Relaxed structures: MgInGaTe4

One point defect at a time was put into MgInGaTe4: In-on-Ga antisite; Ga-on-In antisite. The perfect cell has 35 atoms. Its lattice was held, and the atoms relaxed.

MgInGaTe4 (I-4), relaxed in HSE06:
{"group": "I-4", "cell": {"a": 6.222, "c": 12.318}, "sites": [["Ga", "2b", 0, 0, 0.5], ["In", "2c", 0, 0.5, 0.25], ["Mg", "2a", 0, 0, 0], ["Te", "8g", 0.2161, 0.7412, 0.6301]]}

MgInGaTe4 (I-4), relaxed in r2SCAN:
{"group": "I-4", "cell": {"a": 6.226, "c": 12.327}, "sites": [["Ga", "2b", 0, 0, 0.5], ["In", "2c", 0, 0.5, 0.25], ["Mg", "2a", 0, 0, 0], ["Te", "8g", 0.2154, 0.7406, 0.63]]}

A neutral In-on-Ga antisite in MgInGaTe4 (I-4), 35-atom cell, relaxed in HSE06:
{"group": "I-4", "cell": {"a": 13.914, "c": 12.318}, "sites": [["Ga", "8g", 0.101, 0.3001, 0.001], ["In", "2b", 0, 0, 0.5], ["In", "2c", 0, 0.5, 0.25], ["In", "8g", 0.0999, 0.7973, 0.7523], ["Mg", "2a", 0, 0, 0], ["Mg", "8g", 0.0986, 0.3014, 0.4996], ["Te", "8g", 0.0367, 0.6378, 0.8719], ["Te", "8g", 0.041, 0.1613, 0.1302], ["Te", "8g", 0.0623, 0.6611, 0.3681], ["Te", "8g", 0.0645, 0.1456, 0.6383], ["Te", "8g", 0.2394, 0.2406, 0.8712]]}

A neutral In-on-Ga antisite in MgInGaTe4 (I-4), 35-atom cell, relaxed in PBEsol:
{"group": "I-4", "cell": {"a": 13.707, "c": 12.167}, "sites": [["Ga", "8g", 0.1009, 0.3001, 0.001], ["In", "2b", 0, 0, 0.5], ["In", "2c", 0, 0.5, 0.25], ["In", "8g", 0.1001, 0.7978, 0.7521], ["Mg", "2a", 0, 0, 0], ["Mg", "8g", 0.0981, 0.3012, 0.5003], ["Te", "8g", 0.0349, 0.6331, 0.8681], ["Te", "8g", 0.0357, 0.1633, 0.1335], ["Te", "8g", 0.064, 0.6659, 0.3649], ["Te", "8g", 0.0697, 0.1435, 0.6423], ["Te", "8g", 0.2356, 0.7619, 0.1315]]}

A neutral In-on-Ga antisite in MgInGaTe4 (I-4), 35-atom cell, relaxed in r2SCAN:
{"group": "I-4", "cell": {"a": 13.921, "c": 12.327}, "sites": [["Ga", "8g", 0.101, 0.3, 0.5011], ["In", "2a", 0, 0, 0], ["In", "2d", 0, 0.5, 0.75], ["In", "8g", 0.1001, 0.7973, 0.2523], ["Mg", "2b", 0, 0, 0.5], ["Mg", "8g", 0.0984, 0.3016, 0.9998], ["Te", "8g", 0.0365, 0.6375, 0.372], ["Te", "8g", 0.0405, 0.1615, 0.6301], ["Te", "8g", 0.0625, 0.6614, 0.8683], ["Te", "8g", 0.0648, 0.1457, 0.1385], ["Te", "8g", 0.2395, 0.2402, 0.3716]]}

A neutral Ga-on-In antisite in MgInGaTe4 (I-4), 35-atom cell, relaxed in HSE06:
{"group": "I-4", "cell": {"a": 13.914, "c": 12.318}, "sites": [["Ga", "2b", 0, 0, 0.5], ["Ga", "2c", 0, 0.5, 0.25], ["Ga", "8g", 0.098, 0.3019, 0.0044], ["In", "8g", 0.0987, 0.7986, 0.75], ["Mg", "2a", 0, 0, 0], ["Mg", "8g", 0.0995, 0.3008, 0.4957], ["Te", "8g", 0.0389, 0.6388, 0.872], ["Te", "8g", 0.04, 0.1606, 0.1319], ["Te", "8g", 0.0591, 0.652, 0.3617], ["Te", "8g", 0.0606, 0.1398, 0.6279], ["Te", "8g", 0.2357, 0.2427, 0.8725]]}

A neutral Ga-on-In antisite in MgInGaTe4 (I-4), 35-atom cell, relaxed in PBEsol:
{"group": "I-4", "cell": {"a": 13.707, "c": 12.167}, "sites": [["Ga", "2b", 0, 0, 0.5], ["Ga", "2c", 0, 0.5, 0.25], ["Ga", "8g", 0.0979, 0.3019, 0.0041], ["In", "8g", 0.0986, 0.7989, 0.7502], ["Mg", "2a", 0, 0, 0], ["Mg", "8g", 0.0992, 0.3007, 0.4958], ["Te", "8g", 0.0348, 0.1624, 0.1351], ["Te", "8g", 0.0372, 0.6338, 0.8684], ["Te", "8g", 0.061, 0.6564, 0.3584], ["Te", "8g", 0.0658, 0.1379, 0.6312], ["Te", "8g", 0.2341, 0.2379, 0.8691]]}

A neutral Ga-on-In antisite in MgInGaTe4 (I-4), 35-atom cell, relaxed in r2SCAN:
{"group": "I-4", "cell": {"a": 13.921, "c": 12.327}, "sites": [["Ga", "2b", 0, 0, 0.5], ["Ga", "2c", 0, 0.5, 0.25], ["Ga", "8g", 0.0979, 0.302, 0.0045], ["In", "8g", 0.0986, 0.7986, 0.7501], ["Mg", "2a", 0, 0, 0], ["Mg", "8g", 0.0994, 0.3008, 0.4955], ["Te", "8g", 0.0388, 0.6383, 0.8722], ["Te", "8g", 0.0396, 0.1608, 0.1317], ["Te", "8g", 0.0593, 0.6522, 0.3615], ["Te", "8g", 0.061, 0.1397, 0.6277], ["Te", "8g", 0.2355, 0.2425, 0.8726]]}
